Relaxed structures from a DFT study of an N vacancy near the interface of SiO2 on Si3N4

They can include metastable forms and reference structures, such as a clean host or a free molecule. Learned potentials proposed many of the starting structures, and made any amorphous part.

A periodic cell (H11N80O75Si97, charge +2, net moment 1 μB), relaxed in HSE06:
263
Lattice="11.3 0 0 0 11.3 0 0.0291 0.0511 25.4063" pbc="T T T"
O 6.3 10.21 0.125
O 8.962 5.947 0.327
N 1.806 6.554 0.295
Si 6.844 8.683 0.259
Si 3.199 9.798 0.277
O 10.448 10.648 0.346
N 10.707 7.932 0.411
Si 9.627 2.312 0.724
O 4.961 6.01 0.829
N 4.172 8.451 0.847
N 1.653 9.361 0.848
O 11.059 3.014 1.049
N 3.753 11.233 1.037
Si 1.137 2.087 1.085
Si 6.091 4.881 1.069
Si 5.488 11.004 1.23
N 8.263 3.14 1.269
Si 9.985 6.664 1.335
Si 3.443 3.924 1.358
N 6.244 1.132 1.578
O 2.533 2.624 1.679
N 5.058 3.612 1.732
N 9.261 0.941 1.902
N 11.197 5.545 1.875
Si 1.51 6.193 1.887
N 6.592 8.05 1.878
Si 10.611 11.176 1.889
Si 7.751 1.653 2.067
N 0.678 0.927 2.242
N 2.683 5.058 2.394
N 7.09 5.345 2.421
Si 5.013 8.539 2.415
Si 1.304 9.282 2.546
Si 5.496 2.249 2.675
Si 8.009 3.949 2.771
N 9.124 7.149 2.846
N 5.197 10.194 2.764
Si 3.731 11.129 2.818
H 10.289 9.089 2.898
N 10.98 9.832 2.876
Si 7.365 6.979 2.953
N 1.438 7.599 2.952
Si 10.989 4.563 3.256
N 7.048 2.607 3.415
N 2.42 10.237 3.513
N 4.25 1.399 3.562
N 9.523 3.81 3.615
H 3.501 7.322 3.728
N 0.904 3.451 3.752
N 4.424 7.714 3.847
H 9.749 1.47 3.892
Si 0.746 1.703 3.859
Si 2.33 4.398 3.921
Si 9.643 6.675 4.422
N 10.514 1.274 4.522
N 11.114 5.9 4.462
Si 1.14 6.99 4.547
N 6.852 7.396 4.659
N 2.359 5.877 4.836
N 2 1.161 4.963
Si 3.519 1.974 5.046
N 8.444 5.489 5.021
H 5.675 10.924 5.003
H 7.445 2.627 5.097
N 3.38 3.661 5.067
Si 2.082 10.705 5.166
Si 9.21 4.028 5.322
Si 5.278 7.398 5.3
N 0.497 10.318 5.717
Si 10.355 0.179 5.763
N 9.36 7.642 5.836
N 8.142 2.791 5.862
Si 7.85 6.755 5.915
Si 3.299 5.145 5.992
N 4.848 5.823 6.129
N 3.417 10.136 6.248
N 8.974 10.519 6.22
H 10.962 5.035 6.313
Si 4.971 11.164 6.259
N 4.402 1.505 6.477
N 10.297 4.325 6.604
N 5.346 8.404 6.852
Si 9.431 8.943 6.883
N 10.751 0.749 7.31
Si 7.681 2.921 7.428
N 2.323 5.185 7.421
Si 5.802 5.252 7.444
N 7.129 6.382 7.428
Si 0.418 10.557 7.397
N 6.211 11.169 7.533
N 6.108 3.477 7.646
Si 3.907 9.052 7.578
Si 7.872 10.643 7.598
N 7.985 8.928 7.86
Si 4.736 2.347 7.971
Si 6.615 7.966 8.018
N 10.816 9.215 7.962
N 1.671 0.125 8.169
Si 10.394 3.808 8.195
N 0.662 3.053 8.295
Si 0.533 1.376 8.428
N 9 2.806 8.458
Si 2.054 3.934 8.53
Si 2.094 6.449 8.544
N 3.319 7.596 8.481
N 3.372 2.993 8.793
N 4.997 5.418 8.924
N 4.032 10.218 8.913
N 8.508 0.085 9
N 0.573 6.934 9.078
Si 5.433 11.171 9.105
Si 0.158 8.566 9.379
N 5.017 1.466 9.467
Si 9.348 1.469 9.517
Si 2.508 10.811 9.505
H 5.396 4.812 9.631
N 10.325 4.769 9.616
Si 4.538 6.907 9.579
N 5.874 7.962 9.606
N 11.012 1.137 9.938
N 1.921 5.048 9.948
N 1.565 9.455 9.914
H 9.516 4.586 10.193
Si 3.604 2.136 10.323
Si 0.253 5.712 10.287
N 6.398 10.529 10.321
N 2.376 0.919 10.638
Si 7.891 11.269 10.622
N 8.414 1.635 10.93
N 10.823 8.574 10.971
Si 5.957 9.024 10.969
N 4.016 6.416 11.124
H 8.776 6.851 11.193
Si 3.074 4.963 11.316
Si 0.595 0.77 11.374
Si 1.113 9.102 11.527
N 3.743 3.374 11.592
N 11.187 6.135 11.917
Si 9.943 7.415 11.881
O 7.147 8.681 12.016
N 4.534 9.068 11.974
N 8.677 10.784 12.112
N 0.947 10.601 12.277
Si 9.074 1.17 12.435
Si 3.801 7.571 12.396
N 2.055 7.892 12.363
N 10.788 1.548 12.562
O 2.256 5.274 12.685
O 5.56 4.704 12.968
Si 1.214 6.497 12.965
Si 7.511 9.937 13.023
N 6.124 11.018 13.027
Si 4.521 3.462 13.241
Si 4.662 10.185 13.344
N 9.625 8.058 13.421
O 5.411 2.179 13.542
O 3.294 11.049 13.483
O 8.042 1.624 13.618
H 10.284 8.781 13.688
N 4.618 6.989 13.842
Si 1.736 10.689 13.792
Si 6.526 1.112 13.943
Si 5.98 5.905 13.99
O 7.405 6.736 13.963
Si 0.103 1.817 14.131
O 1.129 3.05 14.207
O 0.966 6.784 14.54
O 0.953 0.518 14.589
O 3.554 3.645 14.555
Si 8.383 7.91 14.597
O 1.557 9.338 14.621
N 7.63 9.465 14.672
N 4.906 9.513 14.919
O 10.209 2.025 15.163
Si 4.552 7.901 15.319
Si 2.21 3.249 15.421
O 6.183 5.092 15.377
O 6.414 0.529 15.457
Si 1.578 7.978 15.491
Si 6.327 10.194 15.659
O 3.091 7.652 15.935
O 9.056 7.756 16.044
O 2.387 1.846 16.248
O 1.54 4.361 16.433
O 5.699 7.371 16.351
Si 10.208 1.954 16.777
O 10.529 5.82 16.838
Si 6.351 5.922 16.763
O 0.798 8.242 16.859
O 8.714 1.557 17.161
O 0.06 0.953 17.278
Si 9.3 6.76 17.295
O 6.165 9.977 17.258
Si 1.664 0.883 17.399
O 10.56 3.369 17.415
Si 0.213 4.654 17.376
O 7.847 6.018 17.369
O 1.94 10.564 17.483
O 5.448 5.14 17.799
Si 1.19 9.242 18.098
O 4.657 2.804 18.417
Si 7.952 1.805 18.555
O 7.252 3.262 18.608
Si 5.821 10.785 18.635
O 6.818 0.716 18.721
O 2.243 1.568 18.745
O 9.651 7.475 18.715
O 11.062 9.672 18.727
O 4.363 0.17 18.762
Si 5.779 3.913 18.785
O 0.585 5.022 18.884
Si 3.805 1.643 19.159
O 2.077 8.386 19.169
Si 9.96 8.834 19.572
O 9.042 1.521 19.701
O 8.541 9.56 19.792
O 6.016 9.851 19.943
O 5.727 4.626 20.225
O 3.812 6.559 20.219
Si 0.715 4.96 20.491
Si 2.479 7.467 20.463
O 3.889 2.1 20.704
O 1.813 3.806 20.759
O 1.281 6.439 20.889
Si 7.351 9.859 20.865
Si 4.811 5.623 21.107
O 10.601 8.775 21.073
Si 8.952 1.013 21.233
O 10.619 4.561 21.271
O 7.657 0.044 21.487
Si 3.112 3.244 21.536
O 10.231 0.1 21.594
O 2.839 8.472 21.694
O 8.931 2.425 22.028
O 3.964 4.551 21.989
O 5.742 6.569 22.005
O 7.226 8.75 22.036
Si 10.828 10.005 22.133
Si 10 3.578 22.44
O 1.107 10.318 22.36
O 2.636 2.476 22.854
Si 6.764 7.442 22.884
Si 2.173 9.248 22.93
O 11.245 2.732 23.006
O 8.046 6.523 23.264
O 10.103 9.54 23.503
Si 1.368 2.984 23.677
O 9.273 4.35 23.675
O 1.442 4.662 23.738
O 1.244 8.209 23.768
O 3.682 6.605 24.002
O 3.218 9.846 24.038
Si 8.283 5.395 24.404
N 6.093 7.833 24.424
Si 2.533 5.563 24.541
H 9.604 1.842 24.771
O 1.419 1.951 24.931
O 6.871 4.82 25.015
Si 9.927 9.328 25.081
O 3.321 4.323 25.221
Si 4.673 7.239 25.155
Si 1.06 8.067 25.355
O 8.424 8.923 25.404

A periodic cell (H11N80O75Si97, charge +1), relaxed in HSE06:
263
Lattice="11.3 0 0 0 11.3 0 0.0291 0.0511 25.4063" pbc="T T T"
Si 1.015 7.97 0.005
O 6.29 10.178 0.14
Si 6.838 8.654 0.268
Si 3.182 9.755 0.328
O 10.47 10.606 0.333
O 8.993 5.9 0.356
N 1.784 6.527 0.405
N 10.689 7.893 0.451
Si 9.623 2.294 0.703
O 4.966 5.971 0.826
N 4.175 8.417 0.863
N 1.647 9.29 0.914
O 11.058 3 1.005
Si 1.133 2.076 1.077
Si 6.096 4.844 1.083
N 3.747 11.192 1.07
N 8.27 3.126 1.269
Si 5.482 10.967 1.254
Si 3.442 3.901 1.375
Si 9.987 6.625 1.398
N 6.234 1.1 1.575
O 2.526 2.603 1.703
N 5.056 3.573 1.741
N 9.248 0.912 1.842
N 6.601 8.011 1.875
Si 10.603 11.159 1.881
Si 7.747 1.629 2.048
N 11.191 5.532 1.996
Si 1.499 6.197 2.026
N 0.666 0.915 2.219
N 2.693 5.035 2.405
N 7.091 5.312 2.428
Si 5.023 8.499 2.423
Si 1.268 9.22 2.607
Si 5.5 2.209 2.695
Si 8.01 3.915 2.784
N 5.202 10.15 2.792
N 9.127 7.108 2.894
N 10.954 9.818 2.876
Si 3.737 11.083 2.851
Si 7.371 6.944 2.967
H 10.246 9.098 2.963
N 1.408 7.583 3.178
N 7.053 2.569 3.397
Si 10.961 4.573 3.4
N 2.39 10.218 3.491
N 4.276 1.335 3.61
N 9.479 3.806 3.695
H 3.465 7.293 3.689
Si 0.717 1.702 3.83
N 0.89 3.44 3.775
N 4.402 7.649 3.809
Si 2.349 4.345 3.913
H 9.708 1.717 4.021
N 10.487 1.264 4.467
Si 9.624 6.649 4.495
N 11.105 5.895 4.613
N 6.843 7.391 4.624
N 2.408 5.784 4.827
N 1.967 1.143 4.919
Si 1.184 6.905 4.857
N 3.427 3.61 5.019
Si 3.491 1.943 5.052
N 8.393 5.489 5.075
Si 1.952 10.694 5.086
H 7.413 2.41 5.162
Si 5.271 7.323 5.244
Si 9.027 3.962 5.411
N 0.399 10.353 5.67
Si 10.329 0.241 5.758
N 8.061 2.651 5.924
Si 7.809 6.782 5.931
N 9.31 7.681 5.86
Si 3.348 5.06 5.995
H 5.595 10.833 6.021
N 4.895 5.76 6.081
N 3.141 10.089 6.217
H 10.82 4.96 6.321
N 8.995 10.58 6.268
N 4.167 1.601 6.631
N 10.151 4.263 6.625
N 5.327 8.388 6.707
Si 4.373 11.235 6.708
Si 9.394 8.99 6.896
N 10.773 0.799 7.296
N 2.319 5.216 7.396
Si 5.839 5.24 7.444
N 7.102 6.465 7.449
Si 3.885 8.988 7.361
Si 0.416 10.614 7.365
Si 7.492 2.423 7.511
Si 1.753 6.837 7.616
N 6.084 3.493 7.659
N 6.84 0.754 7.836
N 7.881 9.07 7.85
Si 8.095 10.817 7.751
N 10.862 9.237 7.932
Si 6.53 8.05 7.96
N 1.682 0.212 8.117
Si 4.666 2.534 8.053
N 0.613 3.149 8.227
Si 10.262 3.768 8.212
N 3.17 7.702 8.21
Si 0.551 1.487 8.386
N 4.287 10.563 8.427
N 8.942 2.669 8.478
Si 1.97 4.077 8.621
N 4.925 5.502 8.84
N 3.296 3.115 8.876
N 0.637 6.936 8.955
Si 5.713 0.211 9.096
N 8.925 11.155 9.2
Si 0.284 8.573 9.314
Si 4.296 6.961 9.414
Si 2.577 10.941 9.415
N 4.986 1.632 9.55
N 5.64 8.085 9.485
Si 9.426 1.456 9.595
N 10.242 4.829 9.559
H 5.269 4.959 9.621
N 1.745 9.513 9.861
N 11.119 1.266 9.954
H 9.349 4.931 10.018
N 1.701 4.779 10.171
Si 0.261 5.709 10.199
N 6.488 10.575 10.245
Si 3.569 2.246 10.373
N 2.44 0.941 10.632
Si 8.059 11.159 10.669
N 10.945 8.673 10.893
Si 5.896 9.086 10.87
N 8.441 1.56 10.975
N 3.85 6.461 10.999
H 8.836 7.045 11.01
Si 2.934 4.973 11.335
Si 0.644 0.827 11.371
Si 1.213 9.186 11.473
N 3.704 3.425 11.669
N 11.186 6.235 11.828
Si 9.999 7.529 11.768
O 7.08 8.709 11.929
N 4.487 9.136 11.896
N 8.715 10.736 12.217
Si 3.782 7.596 12.305
N 0.982 10.657 12.262
N 2.063 7.981 12.388
Si 9.087 1.147 12.488
N 10.795 1.559 12.583
O 2.253 5.38 12.763
O 5.606 4.708 12.918
Si 1.174 6.583 12.928
Si 7.463 9.911 13.006
N 6.108 11.029 12.999
Si 4.539 3.497 13.241
N 9.617 8.145 13.315
Si 4.634 10.212 13.302
O 3.291 11.101 13.492
O 5.421 2.203 13.562
H 10.21 8.934 13.55
O 8.047 1.61 13.662
N 4.671 7.019 13.728
Si 1.734 10.729 13.794
Si 6.518 1.11 13.94
Si 6.024 5.926 13.906
O 7.466 6.724 13.881
Si 0.123 1.858 14.13
O 1.181 3.066 14.189
O 0.857 6.868 14.499
Si 8.418 7.911 14.521
O 0.947 0.548 14.605
O 3.598 3.694 14.584
N 7.58 9.417 14.649
O 1.547 9.401 14.655
N 4.864 9.513 14.874
O 10.248 2.116 15.179
Si 4.535 7.885 15.224
O 6.207 5.125 15.309
O 6.392 0.496 15.445
Si 2.244 3.274 15.413
Si 1.552 8.003 15.453
Si 6.288 10.162 15.632
O 3.069 7.596 15.81
O 9.123 7.744 15.956
O 2.414 1.866 16.245
O 5.662 7.372 16.293
O 1.546 4.367 16.435
Si 6.349 5.939 16.7
Si 10.238 1.981 16.786
O 10.529 5.804 16.828
O 0.842 8.239 16.871
O 8.743 1.566 17.154
Si 9.311 6.777 17.238
O 6.127 9.95 17.237
O 0.081 0.959 17.265
O 7.841 6.07 17.313
Si 1.686 0.896 17.384
Si 0.229 4.663 17.385
O 10.591 3.369 17.484
O 1.96 10.575 17.489
O 5.479 5.117 17.736
Si 1.212 9.251 18.101
O 4.674 2.807 18.418
Si 7.969 1.787 18.545
O 7.269 3.245 18.611
Si 5.824 10.771 18.615
O 6.84 0.688 18.676
O 2.257 1.577 18.737
O 9.65 7.502 18.659
O 11.078 9.681 18.724
O 4.377 0.175 18.767
Si 5.802 3.919 18.757
O 0.606 5.067 18.885
Si 3.817 1.648 19.157
O 2.088 8.409 19.197
Si 9.965 8.837 19.55
O 9.047 1.488 19.699
O 8.545 9.559 19.786
O 6.023 9.841 19.928
O 5.746 4.662 20.181
O 3.823 6.581 20.219
Si 0.725 4.971 20.49
Si 2.487 7.477 20.482
O 3.892 2.102 20.703
O 1.823 3.815 20.747
O 1.291 6.445 20.905
Si 7.352 9.848 20.86
Si 4.828 5.633 21.089
O 10.594 8.751 21.056
Si 8.957 0.993 21.236
O 10.629 4.559 21.265
Si 3.12 3.255 21.529
O 7.65 11.335 21.483
O 10.22 0.064 21.616
O 2.84 8.455 21.737
O 8.952 2.412 22.018
O 3.988 4.553 21.96
O 5.759 6.558 22.007
O 7.23 8.737 22.031
Si 10.812 9.96 22.146
Si 10.013 3.573 22.439
O 1.087 10.265 22.392
O 2.646 2.509 22.856
Si 6.773 7.432 22.897
O 11.264 2.734 23.001
Si 2.154 9.205 22.98
O 8.058 6.524 23.295
O 10.092 9.469 23.507
Si 1.378 2.997 23.693
O 9.275 4.346 23.663
O 1.42 4.674 23.781
O 1.239 8.155 23.82
O 3.639 6.595 24.047
O 3.183 9.823 24.086
Si 8.297 5.381 24.427
N 6.08 7.814 24.424
Si 2.501 5.558 24.622
H 9.579 1.851 24.738
O 1.452 1.944 24.926
O 6.882 4.804 25.023
Si 9.925 9.286 25.096
O 3.308 4.297 25.236
Si 4.671 7.211 25.172
O 8.414 8.899 25.394

A periodic cell (H11N80O75Si97, net moment 1 μB), relaxed in HSE06:
263
Lattice="11.3 0 0 0 11.3 0 0.0291 0.0511 25.4063" pbc="T T T"
O 6.244 10.2 0.129
Si 6.802 8.68 0.247
O 8.909 5.957 0.326
N 1.721 6.513 0.281
Si 3.154 9.78 0.278
O 10.406 10.659 0.317
N 10.651 7.921 0.395
Si 9.537 2.305 0.68
O 4.932 5.985 0.801
N 4.12 8.424 0.828
N 1.595 9.336 0.8
O 10.989 3 0.914
N 3.712 11.21 1.041
Si 1.069 2.093 1.05
Si 6.052 4.847 1.067
N 8.202 3.151 1.274
Si 5.438 10.98 1.252
Si 3.385 3.917 1.379
Si 9.929 6.664 1.357
N 6.182 1.113 1.591
O 2.454 2.627 1.683
N 5.002 3.589 1.735
N 9.179 0.935 1.837
N 6.547 8.033 1.845
N 11.117 5.533 1.899
Si 1.433 6.178 1.892
Si 10.538 11.197 1.874
Si 7.687 1.657 2.067
N 0.584 0.963 2.208
N 2.631 5.068 2.393
N 7.036 5.334 2.413
Si 4.96 8.501 2.397
Si 1.219 9.254 2.495
Si 5.44 2.228 2.704
Si 7.949 3.94 2.796
N 10.906 9.828 2.821
N 5.133 10.15 2.781
Si 3.682 11.112 2.836
Si 7.322 6.968 2.936
N 9.07 7.148 2.857
N 1.381 7.586 2.93
H 10.198 9.107 2.901
Si 10.882 4.627 3.339
N 6.991 2.597 3.409
N 2.297 10.265 3.411
N 4.219 1.366 3.605
H 3.472 7.129 3.598
N 0.807 3.508 3.725
N 9.423 3.839 3.68
Si 0.638 1.782 3.812
N 4.343 7.61 3.771
Si 2.251 4.424 3.93
H 9.63 1.745 4.086
N 10.436 1.29 4.478
N 11.047 5.959 4.499
Si 9.57 6.708 4.475
Si 1.099 7.043 4.591
N 6.788 7.394 4.59
N 1.898 1.244 4.868
N 2.284 5.87 4.866
N 3.311 3.67 5.024
Si 1.882 10.821 4.997
Si 3.452 1.996 5.074
N 8.369 5.527 5.085
H 7.428 2.453 5.199
Si 5.223 7.229 5.201
Si 9.04 4.013 5.42
N 0.384 10.387 5.65
Si 10.319 0.261 5.781
N 9.246 7.735 5.835
N 8.106 2.681 5.935
Si 7.761 6.83 5.918
N 3.256 10.361 5.939
Si 3.244 5.12 6.027
N 4.845 5.72 6.085
H 10.834 5.047 6.345
N 8.97 10.609 6.277
H 5.672 10.8 6.274
N 4.208 1.668 6.621
N 10.189 4.316 6.619
N 5.124 8.327 6.642
Si 3.534 8.865 6.648
Si 4.411 11.291 6.819
Si 9.327 9.013 6.917
N 2.241 8.005 7.039
N 10.772 0.774 7.322
N 7.009 6.547 7.406
Si 0.402 10.545 7.359
Si 7.538 2.464 7.531
N 2.414 5.221 7.521
Si 5.831 5.244 7.453
N 6.138 3.521 7.627
Si 8.039 10.853 7.743
N 7.731 9.122 7.784
N 6.858 0.838 7.885
Si 6.357 8.109 7.926
N 10.803 9.195 7.953
N 1.684 0.131 8.094
Si 4.728 2.577 8.089
N 0.658 3.116 8.217
Si 10.329 3.781 8.204
Si 2.339 6.824 8.239
Si 0.596 1.44 8.375
N 9.006 2.688 8.484
N 4.279 10.819 8.531
Si 2.012 4.03 8.665
N 3.318 3.049 8.912
N 5.088 5.424 8.962
Si 5.717 0.321 9.172
N 0.861 6.93 9.15
N 8.923 11.131 9.179
Si 0.356 8.55 9.293
Si 2.673 10.921 9.367
N 10.326 4.869 9.541
N 5.555 8.085 9.493
Si 9.477 1.422 9.563
Si 4.314 6.808 9.564
N 5.15 1.801 9.671
H 5.583 4.903 9.676
N 1.845 9.468 9.842
N 11.166 1.222 9.945
H 9.444 4.91 10.031
N 1.766 4.719 10.241
Si 0.344 5.695 10.265
N 6.487 10.595 10.264
Si 3.633 2.233 10.42
N 2.489 0.919 10.62
Si 8.078 11.147 10.656
N 11.007 8.672 10.888
Si 5.882 9.09 10.855
N 8.501 1.54 10.957
H 8.891 7.06 10.997
N 3.993 6.332 11.189
Si 0.726 0.795 11.344
Si 2.977 4.911 11.442
Si 1.293 9.15 11.453
N 3.727 3.368 11.763
Si 10.056 7.534 11.758
N 11.204 6.211 11.882
O 7.092 8.698 11.9
N 4.518 9.101 11.954
N 8.743 10.713 12.201
N 1.054 10.624 12.251
Si 3.837 7.553 12.382
N 2.111 7.932 12.402
Si 9.144 1.117 12.464
N 10.854 1.522 12.571
O 2.242 5.326 12.843
O 5.656 4.671 13.003
Si 1.198 6.561 12.964
Si 7.491 9.884 12.984
N 6.145 11.011 13.024
Si 4.587 3.459 13.3
N 9.654 8.145 13.311
Si 4.671 10.196 13.33
H 10.21 8.966 13.523
O 3.342 11.107 13.521
O 8.107 1.587 13.646
O 5.476 2.179 13.638
N 4.708 7 13.826
Si 1.784 10.713 13.784
O 7.506 6.7 13.895
Si 6.586 1.085 13.953
Si 6.061 5.909 13.962
Si 0.164 1.826 14.119
O 1.213 3.041 14.208
O 0.893 6.864 14.537
Si 8.458 7.896 14.512
O 0.984 0.519 14.608
O 3.641 3.669 14.643
N 7.615 9.394 14.636
O 1.618 9.39 14.659
N 4.899 9.514 14.915
O 10.284 2.084 15.169
Si 4.567 7.892 15.294
Si 2.269 3.257 15.43
O 6.263 5.14 15.382
O 6.484 0.479 15.465
Si 1.587 8.006 15.471
Si 6.345 10.148 15.632
O 3.097 7.614 15.886
O 9.14 7.728 15.962
O 2.431 1.85 16.267
O 5.693 7.394 16.373
O 1.567 4.352 16.452
Si 10.256 1.968 16.772
O 10.548 5.798 16.836
Si 6.381 5.963 16.761
O 0.831 8.255 16.865
O 8.757 1.569 17.145
O 6.192 9.949 17.245
O 0.091 0.947 17.278
Si 9.34 6.779 17.251
Si 1.696 0.884 17.393
Si 0.243 4.651 17.384
O 7.871 6.083 17.382
O 10.602 3.359 17.47
O 1.978 10.568 17.502
O 5.493 5.148 17.792
Si 1.214 9.25 18.098
O 4.682 2.811 18.407
Si 7.982 1.799 18.533
O 7.278 3.256 18.606
Si 5.849 10.777 18.601
O 4.397 0.178 18.739
O 6.853 0.705 18.687
O 9.693 7.508 18.667
O 11.091 9.7 18.733
O 2.266 1.565 18.75
Si 5.808 3.918 18.771
O 0.602 5.053 18.891
Si 3.832 1.645 19.143
O 2.082 8.384 19.181
Si 9.98 8.848 19.552
O 9.059 1.508 19.691
O 8.552 9.559 19.78
O 6.029 9.854 19.923
O 5.742 4.623 20.216
O 3.805 6.542 20.208
Si 0.721 4.96 20.495
Si 2.481 7.46 20.467
O 3.913 2.099 20.691
O 1.82 3.801 20.74
O 1.285 6.435 20.909
Si 7.358 9.854 20.851
Si 4.811 5.611 21.095
O 10.601 8.768 21.06
Si 8.957 1.009 21.224
O 10.624 4.555 21.271
Si 3.115 3.232 21.521
O 7.661 11.339 21.474
O 10.231 0.093 21.592
O 2.847 8.462 21.697
O 8.926 2.426 22.011
O 3.972 4.533 21.974
O 5.726 6.572 21.987
O 7.219 8.743 22.019
Si 10.822 9.992 22.131
O 1.101 10.3 22.35
Si 9.993 3.577 22.444
O 2.622 2.452 22.822
Si 6.743 7.442 22.879
Si 2.157 9.224 22.932
O 11.232 2.717 23
O 8.016 6.513 23.258
O 10.087 9.524 23.489
Si 1.363 2.964 23.664
O 9.252 4.357 23.662
O 1.436 4.641 23.695
O 1.215 8.176 23.74
O 3.638 6.585 23.999
O 3.194 9.833 24.032
Si 8.248 5.389 24.409
N 6.051 7.833 24.402
Si 2.491 5.544 24.548
H 9.437 1.858 24.721
O 1.437 1.933 24.909
O 6.833 4.802 24.998
Si 4.639 7.221 25.144
Si 9.89 9.331 25.076
O 3.27 4.305 25.232
Si 1.004 8.036 25.33
O 8.375 8.937 25.354
